Relaxed point defects in La7Pd3 (P63mc)

Each is one defect in a periodic cell, named by the atoms that it adds and removes. Nearby atoms may have rearranged, and its site needn't be the most stable one. Unless it was free, the lattice is the bulk crystal's, which may come from another functional.

One interstitial H atom (HLa14Pd6), relaxed in r2SCAN with the lattice free:
21
Lattice="0.0234 -0.0157 6.6392 -5.1801 8.9929 -0.0399 -10.4093 -0.0285 -0.0368" pbc="T T T"
La -10.396 5.942 0.235
La -5.185 0.68 0.371
La -7.208 4.139 0.373
La -3.148 4.11 0.373
H -11.151 7.781 1.514
La -10.363 2.191 1.643
La -13.535 7.795 1.573
La -7.075 7.821 1.634
Pd -2.893 1.638 2.001
Pd -7.447 1.702 1.987
Pd -5.167 5.554 1.993
La -5.16 2.939 3.556
La -10.315 8.241 3.649
La -12.416 4.705 3.677
La -8.326 4.773 3.705
La -8.366 1.061 4.946
La -5.113 6.672 4.945
La -1.862 1.052 5.009
Pd -12.603 7.221 5.203
Pd -10.366 3.286 5.282
Pd -8.063 7.238 5.33
